Relaxed point defects in OsCa15O16 (Cmcm)

Each is one defect in a periodic cell, named by the atoms that it adds and removes. Nearby atoms may have rearranged, and its site needn't be the most stable one. Unless it was free, the lattice is the bulk crystal's, which may come from another functional.

One O vacancy (Ca30O31Os2, charge +1, atomic moments summing to 1.1 μB), loosely relaxed in r2SCAN:
63
Lattice="0 0 -9.4952 -6.7192 -6.7159 0 -6.7192 6.7159 0" pbc="T T T"
Ca -8.419 -3.344 -9.471
Ca -5.018 -3.343 -9.473
O -10.085 -1.678 -9.46
O -3.354 -1.677 -9.46
O -6.72 1.686 -9.49
Os -6.721 -5.047 -7.367
O -5.184 -3.507 -7.151
O -8.255 -3.508 -7.148
Ca -10.093 -1.669 -7.109
Ca -6.72 -1.701 -7.126
Ca -3.348 -1.67 -7.11
O -8.425 -0.02 -7.125
O -5.014 -0.02 -7.125
O -11.902 0.128 -7.149
O -1.536 0.128 -7.147
Ca -10.1 1.682 -7.124
Ca -6.72 1.683 -7.117
Ca -3.34 1.684 -7.123
O -8.407 3.396 -7.125
O -5.033 3.395 -7.125
Ca -6.718 5.06 -7.127
Ca -8.364 -3.4 -4.762
Ca -5.077 -3.401 -4.763
O -10.084 -1.678 -4.774
O -6.719 -1.692 -4.759
O -3.355 -1.679 -4.774
O -6.72 1.684 -4.756
Ca -11.817 0.014 -4.721
Ca -8.401 0 -4.741
Ca -5.037 0.001 -4.74
Ca -1.622 0.015 -4.722
O -10.089 1.679 -4.743
O -3.349 1.679 -4.743
Ca -8.377 3.385 -4.712
Ca -5.061 3.385 -4.711
O -6.719 5.047 -4.681
O -6.719 -5.04 -4.58
Ca -6.72 -5.083 -2.394
Ca -10.125 -1.678 -2.391
Ca -6.719 -1.678 -2.376
Ca -3.313 -1.677 -2.392
O -8.417 0.008 -2.373
O -5.022 0.008 -2.373
Ca -10.077 1.683 -2.375
Ca -6.718 1.726 -2.383
Ca -3.36 1.682 -2.375
O -8.346 3.419 -2.373
O -5.091 3.417 -2.374
Os -6.719 5.045 -2.365
O -8.394 -3.384 -2.332
O -5.044 -3.384 -2.334
O -11.817 -0.042 -2.34
O -1.621 -0.041 -2.338
O -6.72 5.051 -0.07
O -6.719 -1.69 -0.001
Ca -11.763 -0.035 -0.002
Ca -8.392 0.009 -0.009
Ca -5.047 0.01 -0.009
Ca -1.676 -0.032 -0.002
O -10.086 1.679 -0.014
O -3.353 1.679 -0.013
Ca -8.368 3.379 -0.039
Ca -5.071 3.378 -0.04

One Ca vacancy (Ca29O32Os2, charge -2), loosely relaxed in r2SCAN:
63
Lattice="0 0 -9.4952 -6.7192 -6.7159 0 -6.7192 6.7159 0" pbc="T T T"
Ca -8.391 -3.388 -9.457
Ca -5.046 -3.385 -9.455
O -10.087 -1.673 -9.487
O -3.348 -1.673 -9.487
Ca -8.415 0.012 -9.484
Ca -5.023 0.01 -9.486
Ca -8.344 3.419 -9.475
Ca -5.092 3.419 -9.475
O -6.716 -5.024 -9.436
Ca -11.861 -0.043 -9.422
Ca -1.575 -0.039 -9.425
Os -6.719 -5.013 -7.127
O -8.369 -3.369 -7.126
O -5.071 -3.376 -7.126
Ca -10.203 -1.668 -7.125
Ca -6.716 -1.712 -7.125
Ca -3.229 -1.665 -7.126
O -8.42 -0.03 -7.126
O -5.014 -0.029 -7.126
O -11.808 0.128 -7.127
O -1.633 0.128 -7.126
Ca -10.138 1.678 -7.125
Ca -3.298 1.682 -7.125
Ca -6.718 1.758 -7.123
O -8.509 3.249 -7.126
O -4.929 3.25 -7.123
O -6.716 -5.024 -4.821
Ca -8.39 -3.387 -4.795
Ca -5.042 -3.387 -4.795
O -10.089 -1.675 -4.765
O -3.346 -1.673 -4.765
Ca -11.861 -0.043 -4.83
Ca -8.414 0.008 -4.766
Ca -5.021 0.011 -4.766
Ca -1.572 -0.039 -4.829
Ca -8.344 3.417 -4.774
Ca -5.092 3.416 -4.772
O -6.716 -1.683 -4.745
O -10.094 1.668 -4.722
O -6.719 1.682 -4.749
O -3.339 1.668 -4.723
O -6.717 5.026 -4.575
Ca -6.719 -5.102 -2.379
O -8.39 -3.374 -2.378
O -5.048 -3.373 -2.378
Ca -10.165 -1.676 -2.379
Ca -6.72 -1.674 -2.378
Ca -3.272 -1.672 -2.379
O -11.822 -0.039 -2.378
O -8.416 0.005 -2.377
O -5.023 0.004 -2.378
O -1.614 -0.038 -2.379
Ca -10.096 1.675 -2.377
Ca -6.719 1.742 -2.376
Ca -3.342 1.673 -2.377
O -8.361 3.388 -2.377
O -5.075 3.385 -2.375
Os -6.718 5.028 -2.379
O -6.72 5.027 -0.183
O -6.72 -1.682 -0.011
O -10.096 1.67 -0.032
O -6.718 1.684 -0.003
O -3.343 1.67 -0.031

One Ca vacancy (Ca29O32Os2, charge -1, atomic moments summing to 1 μB), loosely relaxed in r2SCAN:
63
Lattice="0 0 -9.4952 -6.7192 -6.7159 0 -6.7192 6.7159 0" pbc="T T T"
Ca -8.385 -3.382 -9.454
Ca -5.053 -3.379 -9.454
O -10.101 -1.673 -9.488
O -3.338 -1.677 -9.489
Ca -8.414 0.001 -9.483
Ca -5.022 0.006 -9.485
Ca -5.081 3.4 -9.463
O -6.716 -5.027 -9.435
Ca -11.851 -0.021 -9.389
Ca -1.593 -0.017 -9.415
Ca -8.358 3.401 -9.44
Os -6.718 -5.02 -7.127
O -8.36 -3.382 -7.125
O -5.072 -3.383 -7.126
Ca -10.175 -1.673 -7.125
Ca -6.718 -1.72 -7.126
Ca -3.258 -1.658 -7.126
O -8.415 -0.024 -7.125
O -5.023 -0.026 -7.126
O -11.804 0.113 -7.126
O -1.627 0.116 -7.126
Ca -10.141 1.673 -7.125
Ca -6.712 1.749 -7.125
Ca -3.296 1.675 -7.125
O -8.513 3.253 -7.126
O -4.926 3.254 -7.125
Ca -11.849 -0.022 -4.863
O -6.716 -5.027 -4.819
Ca -8.384 -3.382 -4.796
Ca -5.053 -3.378 -4.796
O -10.101 -1.674 -4.762
O -3.336 -1.679 -4.763
Ca -8.415 0 -4.767
Ca -5.019 0.005 -4.766
Ca -1.592 -0.019 -4.839
Ca -8.356 3.399 -4.811
Ca -5.079 3.399 -4.786
O -6.717 -1.677 -4.744
O -10.094 1.674 -4.708
O -6.722 1.685 -4.748
O -3.342 1.674 -4.719
O -6.719 5.031 -4.45
Ca -6.727 -5.077 -2.38
O -8.398 -3.378 -2.377
O -5.029 -3.387 -2.378
Ca -10.139 -1.683 -2.378
Ca -6.718 -1.685 -2.379
Ca -3.294 -1.661 -2.379
O -11.901 -0.12 -2.379
O -1.596 -0.052 -2.379
O -8.418 0.014 -2.377
O -5.027 0.004 -2.378
Ca -10.092 1.666 -2.376
Ca -6.709 1.727 -2.377
Ca -3.348 1.669 -2.377
O -5.094 3.412 -2.377
O -8.268 3.484 -2.378
Os -6.715 5.042 -2.38
O -6.721 5.034 -0.309
O -6.718 -1.678 -0.014
O -10.094 1.674 -0.045
O -6.724 1.687 -0.006
O -3.345 1.675 -0.034

One Os vacancy (Ca30O32Os, charge -2), loosely relaxed in r2SCAN:
63
Lattice="0 0 -9.4952 -6.7192 -6.7159 0 -6.7192 6.7159 0" pbc="T T T"
Ca -11.818 0.022 -9.469
Ca -8.407 -0.006 -9.485
Ca -5.026 -0.004 -9.486
Ca -1.616 0.023 -9.47
Ca -8.357 -3.398 -9.442
Ca -5.077 -3.399 -9.44
O -8.487 -3.268 -7.124
O -4.944 -3.265 -7.124
Ca -6.719 -1.76 -7.124
Ca -10.078 -1.679 -7.122
Ca -3.352 -1.675 -7.123
O -11.676 -0.092 -7.123
O -1.756 -0.09 -7.122
O -8.385 0.022 -7.123
O -5.05 0.021 -7.123
Ca -10.163 1.682 -7.12
Ca -6.717 1.689 -7.123
Ca -3.271 1.681 -7.123
O -8.369 3.364 -7.122
O -5.066 3.364 -7.123
Ca -6.717 5.132 -7.124
Ca -8.355 -3.399 -4.807
Ca -5.078 -3.4 -4.806
Ca -11.817 0.021 -4.774
Ca -8.408 -0.006 -4.76
Ca -5.025 -0.004 -4.76
Ca -1.616 0.022 -4.775
O -10.083 -1.674 -4.725
O -6.716 -1.674 -4.747
O -3.352 -1.674 -4.725
O -10.076 1.68 -4.73
O -6.718 1.687 -4.737
O -3.355 1.68 -4.732
Ca -8.384 3.394 -4.729
Ca -5.049 3.391 -4.729
O -6.715 5.04 -4.676
O -6.716 -5.033 -4.62
Ca -6.718 -5.095 -2.377
O -8.422 -3.355 -2.376
O -5.013 -3.355 -2.376
Ca -10.118 -1.685 -2.375
Ca -6.718 -1.701 -2.377
Ca -3.315 -1.685 -2.375
O -11.8 -0.071 -2.375
O -1.634 -0.072 -2.374
O -8.404 0.019 -2.375
O -5.031 0.017 -2.375
Ca -10.099 1.676 -2.373
Ca -6.715 1.724 -2.375
Ca -3.335 1.673 -2.376
O -8.35 3.398 -2.374
O -5.081 3.398 -2.376
Os -6.716 5.036 -2.376
O -6.717 -5.031 -0.132
O -6.717 5.04 -0.075
O -10.083 -1.674 -0.025
O -6.716 -1.675 -0.008
O -3.352 -1.673 -0.025
O -10.077 1.68 -0.016
O -6.718 1.688 -0.014
O -3.356 1.681 -0.019
Ca -8.384 3.394 -0.02
Ca -5.05 3.392 -0.021

One interstitial O atom (Ca30O33Os2, charge -2), loosely relaxed in r2SCAN:
65
Lattice="0 0 -9.4952 -6.7192 -6.7159 0 -6.7192 6.7159 0" pbc="T T T"
Ca -5.112 -3.441 -9.468
O -6.731 -1.667 -9.477
Ca -8.422 -0.007 -9.481
Ca -5.044 -0.016 -9.484
O -6.814 -6.389 -8.143
O -8.37 -3.393 -7.127
Ca -3.465 -1.766 -7.12
Ca -10.065 -1.711 -7.128
Ca -6.745 -1.73 -7.102
O -8.385 -0.016 -7.112
O -5.124 -0.009 -7.128
Ca -3.301 1.627 -7.13
Ca -10.088 1.682 -7.085
Ca -6.722 1.687 -7.122
O -8.392 3.348 -7.132
O -5.06 3.375 -7.135
Ca -6.788 5.107 -7.115
O -5.074 -3.348 -6.952
O -2.099 -0.204 -6.962
O -11.538 -0.052 -6.989
Os -6.221 -5.21 -6.898
O -6.624 -4.894 -4.769
Ca -8.378 -3.36 -4.8
Ca -5.015 0.003 -4.761
Ca -1.644 -0.001 -4.812
Ca -4.991 -3.325 -4.688
O -10.059 -1.686 -4.746
O -6.717 -1.651 -4.719
O -3.355 -1.684 -4.682
Ca -11.764 0.009 -4.733
Ca -8.396 0.009 -4.74
O -10.013 1.7 -4.676
O -6.704 1.692 -4.739
O -3.361 1.706 -4.729
Ca -8.359 3.411 -4.713
Ca -5.058 3.404 -4.736
O -6.705 5.057 -4.736
Ca -6.729 -5.088 -2.524
O -8.456 -3.336 -2.447
O -4.98 -3.336 -2.373
Ca -10.128 -1.685 -2.377
Ca -6.719 -1.709 -2.353
Ca -3.308 -1.678 -2.361
O -11.809 -0.074 -2.404
O -1.631 -0.069 -2.436
O -8.404 0.006 -2.359
O -5.035 0.019 -2.372
Ca -10.086 1.679 -2.355
Ca -6.717 1.719 -2.371
Ca -3.345 1.681 -2.392
O -8.349 3.389 -2.376
O -5.081 3.386 -2.387
Os -6.721 5.003 -2.442
O -6.751 -4.835 -0.462
O -6.738 4.93 -0.241
Ca -1.667 -0.004 -0.053
Ca -8.36 -3.414 -0.002
O -10.094 -1.683 -0.007
O -3.393 -1.713 -0.01
Ca -11.861 0.014 -0.047
O -10.076 1.673 -0.009
O -6.726 1.672 -0.007
O -3.378 1.672 -0.034
Ca -8.4 3.371 -0.024
Ca -5.061 3.379 -0.028

One interstitial O atom (Ca30O33Os2, charge -1, atomic moments summing to 0.9 μB), loosely relaxed in r2SCAN:
65
Lattice="0 0 -9.4952 -6.7192 -6.7159 0 -6.7192 6.7159 0" pbc="T T T"
O -10.084 -1.68 -9.473
O -6.719 -1.662 -9.487
Ca -8.414 -0.012 -9.491
Ca -5.045 0.003 -9.493
O -6.933 -6.264 -8.142
O -8.187 -3.553 -7.107
Ca -3.465 -1.783 -7.124
Ca -10.09 -1.678 -7.125
Ca -6.736 -1.709 -7.118
O -8.392 -0.025 -7.116
O -5.099 -0.018 -7.13
Ca -3.277 1.604 -7.117
Ca -10.061 1.679 -7.097
Ca -6.7 1.695 -7.123
O -8.384 3.345 -7.129
O -5.038 3.393 -7.127
Ca -6.806 5.152 -7.126
O -5.101 -3.422 -7.032
O -11.601 0.026 -6.975
Os -6.406 -5.058 -6.909
O -2.066 -0.244 -6.862
O -6.659 -4.975 -4.831
Ca -8.392 -3.365 -4.777
O -10.06 -1.692 -4.757
Ca -5.028 0.002 -4.758
Ca -4.994 -3.341 -4.699
O -6.716 -1.675 -4.738
O -3.387 -1.721 -4.688
Ca -1.697 -0.059 -4.722
Ca -11.757 -0.018 -4.71
Ca -8.39 0.001 -4.741
O -10.037 1.686 -4.699
O -6.711 1.685 -4.743
O -3.362 1.697 -4.719
Ca -8.357 3.394 -4.711
Ca -5.059 3.389 -4.733
O -6.704 5.057 -4.734
Ca -6.726 -5.095 -2.529
O -8.441 -3.351 -2.432
O -4.982 -3.335 -2.416
Ca -10.124 -1.69 -2.356
Ca -6.726 -1.693 -2.368
Ca -3.313 -1.688 -2.373
O -11.802 -0.077 -2.393
O -1.636 -0.066 -2.413
O -8.409 0.007 -2.368
O -5.034 0.014 -2.376
Ca -10.079 1.673 -2.361
Ca -6.711 1.722 -2.368
Ca -3.368 1.693 -2.38
O -8.345 3.391 -2.376
O -5.086 3.4 -2.382
Os -6.716 5.011 -2.429
O -6.64 -4.796 -0.46
O -6.729 4.956 -0.208
Ca -5.047 -3.366 -0.055
Ca -1.695 -0.041 -0.105
Ca -8.328 -3.43 -0.001
O -3.374 -1.699 -0.013
Ca -11.896 0.05 -0.03
O -10.08 1.677 -0.001
O -6.72 1.676 -0.001
O -3.354 1.67 -0.019
Ca -8.378 3.368 -0.026
Ca -5.051 3.387 -0.017

One interstitial Ca atom (Ca31O32Os2, charge +2), relaxed in r2SCAN:
65
Lattice="0 0 -9.4952 -6.7192 -6.7159 0 -6.7192 6.7159 0" pbc="T T T"
O -6.719 -1.753 -9.443
Ca -6.72 -3.911 -7.914
O -8.567 -3.166 -7.142
O -4.871 -3.167 -7.144
Ca -10.113 -1.612 -7.145
Ca -3.324 -1.612 -7.145
Ca -6.719 -1.392 -7.077
O -11.812 0.027 -7.119
O -1.626 0.026 -7.119
O -8.44 0.083 -7.132
O -4.998 0.083 -7.132
Ca -6.719 1.711 -7.134
Ca -10.078 1.765 -7.14
Ca -3.358 1.763 -7.139
O -8.397 3.374 -7.122
O -5.041 3.373 -7.122
Ca -6.719 4.841 -7.096
Os -6.719 -5.92 -6.491
O -6.718 -5.059 -4.792
Ca -8.434 -3.315 -4.806
Ca -5.003 -3.314 -4.806
O -10.087 -1.69 -4.754
O -6.718 -1.669 -4.784
O -3.351 -1.69 -4.754
O -6.719 1.665 -4.759
Ca -8.417 0.022 -4.743
Ca -5.021 0.023 -4.743
O -10.132 1.644 -4.749
O -3.306 1.645 -4.747
Ca -8.393 3.327 -4.712
Ca -5.045 3.327 -4.712
Ca -11.732 -0.172 -4.568
Ca -1.706 -0.171 -4.57
O -6.719 4.92 -4.576
O -8.427 -3.34 -2.457
O -5.01 -3.34 -2.457
Ca -6.719 -5.035 -2.438
Ca -10.14 -1.662 -2.391
Ca -6.718 -1.653 -2.416
Ca -3.297 -1.66 -2.391
O -11.83 -0.047 -2.352
O -8.416 0.012 -2.38
O -5.021 0.013 -2.38
O -1.608 -0.045 -2.353
Ca -10.067 1.685 -2.4
Ca -6.718 1.723 -2.38
Ca -3.37 1.685 -2.4
O -8.346 3.411 -2.379
O -5.09 3.41 -2.379
Os -6.719 5.015 -2.34
O -6.716 -5 -0.25
Ca -8.575 -3.245 -0.2
Ca -4.862 -3.245 -0.198
Ca -11.816 0.031 -0.083
Ca -1.619 0.032 -0.083
Ca -8.344 3.406 -0.058
Ca -5.091 3.405 -0.057
O -10.138 -1.612 -0.032
O -3.298 -1.611 -0.031
Ca -8.42 0.045 -0.021
Ca -5.016 0.045 -0.021
O -10.092 1.719 -0.033
O -6.718 1.687 -0.007
O -3.344 1.719 -0.032
O -6.718 5.07 -0.014

One interstitial Ca atom (Ca31O32Os2, charge +1, atomic moments summing to 0.8 μB), loosely relaxed in r2SCAN:
65
Lattice="0 0 -9.4952 -6.7192 -6.7159 0 -6.7192 6.7159 0" pbc="T T T"
O -6.719 -1.724 -9.462
Ca -6.719 -3.973 -7.863
O -8.569 -3.122 -7.172
O -4.868 -3.124 -7.172
Ca -10.141 -1.608 -7.151
Ca -3.296 -1.607 -7.151
O -11.856 -0.085 -7.198
O -1.58 -0.083 -7.194
Ca -6.718 -1.396 -7.094
O -8.444 0.086 -7.138
O -4.992 0.087 -7.138
Ca -10.133 1.74 -7.14
Ca -6.719 1.727 -7.138
Ca -3.304 1.741 -7.14
O -8.405 3.355 -7.128
O -5.033 3.356 -7.128
Ca -6.719 4.906 -7.116
Os -6.716 -5.843 -6.331
Ca -8.423 -3.307 -4.81
Ca -5.014 -3.307 -4.809
O -10.089 -1.689 -4.757
O -3.35 -1.688 -4.757
O -6.719 -1.646 -4.791
Ca -8.425 0.024 -4.753
Ca -5.014 0.024 -4.753
O -10.135 1.646 -4.754
O -3.304 1.645 -4.751
O -6.719 1.659 -4.759
Ca -8.397 3.322 -4.732
Ca -5.041 3.322 -4.733
O -6.721 -4.957 -4.623
Ca -11.743 -0.176 -4.573
Ca -1.695 -0.176 -4.575
O -6.719 4.898 -4.585
Ca -6.717 -5.027 -2.399
O -8.436 -3.324 -2.443
O -5.002 -3.323 -2.442
Ca -10.143 -1.662 -2.393
Ca -3.293 -1.662 -2.393
Ca -6.719 -1.649 -2.42
O -8.419 0.019 -2.386
O -5.017 0.019 -2.385
Ca -10.082 1.684 -2.403
Ca -6.719 1.724 -2.386
Ca -3.354 1.684 -2.403
O -8.351 3.398 -2.383
O -5.084 3.396 -2.384
Os -6.718 5.002 -2.35
O -11.833 -0.052 -2.349
O -1.605 -0.049 -2.348
O -6.719 -4.99 -0.24
Ca -8.56 -3.239 -0.182
Ca -4.877 -3.241 -0.18
Ca -11.827 0.023 -0.063
Ca -1.609 0.022 -0.062
O -6.718 5.046 -0.057
O -10.13 -1.615 -0.047
O -3.307 -1.614 -0.047
Ca -8.427 0.05 -0.022
Ca -5.01 0.05 -0.021
O -10.1 1.719 -0.038
O -6.718 1.688 -0.017
O -3.336 1.719 -0.038
Ca -8.354 3.401 -0.047
Ca -5.081 3.4 -0.046

One interstitial Os atom (Ca30O32Os3, charge +2), loosely relaxed in r2SCAN:
65
Lattice="0 0 -9.4952 -6.7192 -6.7159 0 -6.7192 6.7159 0" pbc="T T T"
Ca -1.637 0.019 -9.492
Os -6.575 -4.284 -7.958
O -8.285 -3.132 -7.224
O -5.144 -3.087 -7.161
Ca -10.121 1.743 -7.152
Ca -6.742 4.793 -7.178
Ca -10.027 -1.681 -7.121
Ca -3.377 -1.627 -7.108
Ca -6.731 -1.44 -7.117
O -8.46 0.103 -7.147
O -4.985 0.099 -7.138
Ca -6.719 1.69 -7.131
Ca -3.315 1.734 -7.12
O -8.451 3.361 -7.143
O -5.009 3.361 -7.139
O -11.64 -0.161 -6.902
O -1.724 -0.054 -6.884
Os -6.59 -5.976 -6.768
Ca -8.383 -3.36 -4.798
Ca -5.077 -3.358 -4.784
O -6.729 -1.659 -4.771
O -3.407 -1.715 -4.752
Ca -8.415 0.029 -4.758
O -10.13 1.688 -4.754
O -6.729 1.698 -4.767
O -6.808 -5.235 -4.727
O -10.049 -1.706 -4.746
Ca -5.041 0.029 -4.749
O -3.347 1.694 -4.74
Ca -8.402 3.367 -4.726
Ca -5.049 3.371 -4.72
O -6.725 5.031 -4.684
Ca -1.747 -0.1 -4.581
Ca -11.704 -0.114 -4.54
Ca -6.741 -5.048 -2.469
O -8.424 -3.328 -2.458
O -5.03 -3.345 -2.463
Ca -10.127 -1.653 -2.394
Ca -6.728 -1.633 -2.422
Ca -3.303 -1.637 -2.406
O -8.425 0.039 -2.388
O -5.016 0.034 -2.38
Ca -10.066 1.704 -2.402
Ca -6.717 1.743 -2.396
Ca -3.367 1.708 -2.388
O -8.346 3.442 -2.393
O -5.094 3.437 -2.384
Os -6.722 5.052 -2.367
O -11.833 -0.027 -2.3
O -1.617 -0.039 -2.295
O -6.826 -4.815 -0.268
Ca -8.548 -3.192 -0.171
Ca -4.854 -3.181 -0.221
Ca -8.36 3.398 -0.074
Ca -5.065 3.399 -0.06
O -6.718 5.057 -0.085
O -6.702 -1.685 -0.012
O -10.143 -1.588 -0.01
O -3.288 -1.59 -0.002
Ca -11.797 0.03 -0.025
Ca -8.414 0.068 -0.027
Ca -5.02 0.071 -0.018
O -10.095 1.739 -0.045
O -6.717 1.717 -0.012
O -3.323 1.732 -0.008

One interstitial Os atom (Ca30O32Os3, charge +1, atomic moments summing to 0.9 μB), loosely relaxed in r2SCAN:
65
Lattice="0 0 -9.4952 -6.7192 -6.7159 0 -6.7192 6.7159 0" pbc="T T T"
Ca -1.605 0.044 -9.468
Os -6.511 -4.292 -7.95
O -8.373 -3.119 -7.222
Ca -10.165 1.732 -7.16
Ca -6.731 4.772 -7.198
O -5.112 -3.073 -7.141
Ca -10.052 -1.67 -7.116
Ca -3.372 -1.623 -7.109
Ca -6.757 -1.472 -7.115
O -8.462 0.103 -7.146
O -5.002 0.092 -7.138
Ca -6.727 1.688 -7.132
Ca -3.298 1.737 -7.125
O -5.012 3.343 -7.139
O -8.457 3.354 -7.147
O -11.641 -0.188 -6.875
O -1.756 -0.054 -6.896
Os -6.619 -5.991 -6.803
Ca -8.373 -3.369 -4.812
Ca -5.086 -3.373 -4.795
O -6.732 -1.655 -4.77
Ca -8.424 0.026 -4.76
Ca -5.037 0.025 -4.755
O -10.12 1.692 -4.755
O -6.729 1.696 -4.763
O -6.773 -5.196 -4.654
O -10.055 -1.704 -4.733
O -3.395 -1.703 -4.746
O -3.346 1.693 -4.735
Ca -8.405 3.368 -4.732
Ca -5.047 3.373 -4.722
O -6.729 5.028 -4.702
Ca -11.73 -0.084 -4.559
Ca -1.721 -0.073 -4.587
O -8.432 -3.318 -2.451
O -5.017 -3.336 -2.473
Ca -6.738 -5.044 -2.447
Ca -10.131 -1.655 -2.388
Ca -6.729 -1.641 -2.42
Ca -3.293 -1.636 -2.406
O -8.419 0.036 -2.39
O -5.016 0.034 -2.383
Ca -10.065 1.7 -2.408
Ca -6.718 1.738 -2.397
Ca -3.359 1.711 -2.382
O -8.346 3.433 -2.399
O -5.094 3.427 -2.387
Os -6.722 5.046 -2.377
O -11.829 -0.029 -2.296
O -1.616 -0.038 -2.294
O -6.84 -4.784 -0.289
Ca -4.835 -3.185 -0.244
Ca -8.536 -3.21 -0.125
O -10.067 1.739 -0.068
Ca -8.358 3.4 -0.075
Ca -5.059 3.398 -0.061
O -6.711 5.042 -0.101
O -6.692 -1.672 -0.014
O -10.149 -1.583 -0.011
O -3.276 -1.583 -0.005
Ca -11.813 0.051 -0.004
Ca -8.418 0.061 -0.024
Ca -5.015 0.066 -0.014
O -6.715 1.713 -0.017
O -3.334 1.726 -0.013

O in place of one Ca atom (Ca29O33Os2, charge -2), loosely relaxed in r2SCAN:
64
Lattice="0 0 -9.4952 -6.7192 -6.7159 0 -6.7192 6.7159 0" pbc="T T T"
O -6.728 -1.685 -9.489
O -3.36 -1.695 -9.485
Ca -8.413 -0.019 -9.456
Ca -5.006 0.021 -9.453
O -6.719 -5.019 -9.393
Ca -8.418 -3.41 -9.424
Ca -5.07 -3.367 -9.426
O -10.098 -1.669 -9.447
Ca -8.425 3.334 -9.403
Ca -1.466 -0.152 -9.29
Ca -11.805 0.034 -9.274
Ca -5.225 3.521 -9.349
O -7.005 4.725 -8.487
Os -6.722 -4.993 -7.081
O -8.363 -3.372 -7.093
O -5.072 -3.371 -7.105
Ca -10.188 -1.694 -7.086
Ca -6.712 -1.712 -7.105
Ca -3.166 -1.663 -7.114
O -8.423 -0.042 -7.103
O -5.015 -0.04 -7.105
O -11.797 0.141 -7.066
Ca -10.165 1.659 -7.074
Ca -3.303 1.665 -7.118
Ca -6.726 1.806 -7.115
O -1.641 0.187 -7.041
O -8.595 3.163 -7.033
O -4.878 3.216 -7.05
Ca -11.859 -0.023 -4.851
O -6.73 -5.017 -4.784
Ca -8.402 -3.392 -4.764
Ca -5.06 -3.38 -4.78
Ca -5.022 0.005 -4.759
Ca -1.598 -0.023 -4.799
Ca -8.381 3.375 -4.806
Ca -5.083 3.387 -4.772
O -10.088 -1.686 -4.735
O -6.724 -1.683 -4.718
O -3.352 -1.684 -4.741
Ca -8.419 -0.007 -4.749
O -10.091 1.677 -4.685
O -6.732 1.667 -4.729
O -3.351 1.663 -4.674
O -6.721 5.022 -4.643
Os -6.788 4.974 -2.574
O -11.825 -0.034 -2.537
O -5.043 -3.384 -2.354
Ca -6.735 -1.694 -2.355
Ca -3.314 -1.664 -2.358
O -1.608 -0.086 -2.394
O -8.427 0.007 -2.354
O -5.037 -0.003 -2.358
Ca -10.147 1.623 -2.379
Ca -6.712 1.71 -2.36
O -5.133 3.405 -2.386
O -8.277 3.479 -2.381
Ca -6.731 -5.119 -2.336
O -8.409 -3.386 -2.347
Ca -10.19 -1.683 -2.344
Ca -3.356 1.666 -2.329
O -6.407 5.348 -0.791
O -10.116 1.654 -0.024
O -6.74 1.659 -0.006
O -3.342 1.654 -0.008

O in place of one Ca atom (Ca29O33Os2, charge -4), loosely relaxed in r2SCAN:
64
Lattice="0 0 -9.4952 -6.7192 -6.7159 0 -6.7192 6.7159 0" pbc="T T T"
Ca -8.301 -3.465 -9.488
Ca -5.053 -3.453 -9.458
Ca -8.888 -0.112 -9.459
O -6.75 -5.03 -9.276
O -10.989 -0.438 -8.414
Ca -6.279 5.537 -7.581
Ca -10.411 1.412 -7.327
O -8.452 -3.299 -7.189
Ca -6.731 -1.703 -7.163
Ca -3.304 -1.695 -7.153
Ca -3.324 1.691 -7.178
Ca -6.777 1.754 -7.215
O -8.4 3.416 -7.159
O -5.034 3.392 -7.166
O -5.125 -3.371 -7.106
Ca -10.014 -1.751 -7.129
O -8.351 0.002 -7.104
O -5.028 0.003 -7.139
O -1.628 0.096 -7.139
Os -6.895 -4.858 -7.003
O -12.241 0.503 -6.478
Ca -5.078 -3.454 -4.795
Ca -8.376 -3.396 -4.798
O -10.085 -1.692 -4.792
O -6.722 -1.667 -4.753
O -3.367 -1.676 -4.777
Ca -8.417 0.031 -4.785
Ca -5.04 -0.007 -4.778
Ca -1.563 -0.011 -4.802
O -6.724 1.674 -4.779
O -3.385 1.674 -4.764
Ca -8.389 3.383 -4.82
Ca -5.111 3.378 -4.804
O -10.068 1.674 -4.689
O -6.726 4.998 -4.693
O -6.792 -4.983 -4.636
Ca -11.791 -0.089 -4.554
O -8.329 -3.467 -2.463
O -5.121 3.382 -2.462
O -5.058 -3.372 -2.371
Ca -10.155 -1.696 -2.438
Ca -6.771 -1.694 -2.352
Ca -3.316 -1.698 -2.382
O -11.817 -0.075 -2.351
O -8.438 0.009 -2.408
O -5.039 0.005 -2.409
O -1.652 -0.05 -2.393
Ca -6.763 1.726 -2.354
Ca -3.355 1.703 -2.382
O -8.364 3.414 -2.445
Os -6.736 5.036 -2.436
Ca -6.671 -5.168 -2.258
Ca -10.129 1.653 -2.331
O -9.811 -2.095 -0.383
O -6.82 5.026 -0.253
O -9.963 1.924 -0.111
Ca -5.017 3.6 -0.096
O -6.681 -1.704 -0.013
O -3.371 -1.639 -0.003
Ca -5.083 0.022 -0.02
Ca -1.597 0 -0.032
O -3.348 1.606 -0.046
O -6.661 1.746 -0.042
Ca -8.346 3.404 -0.021
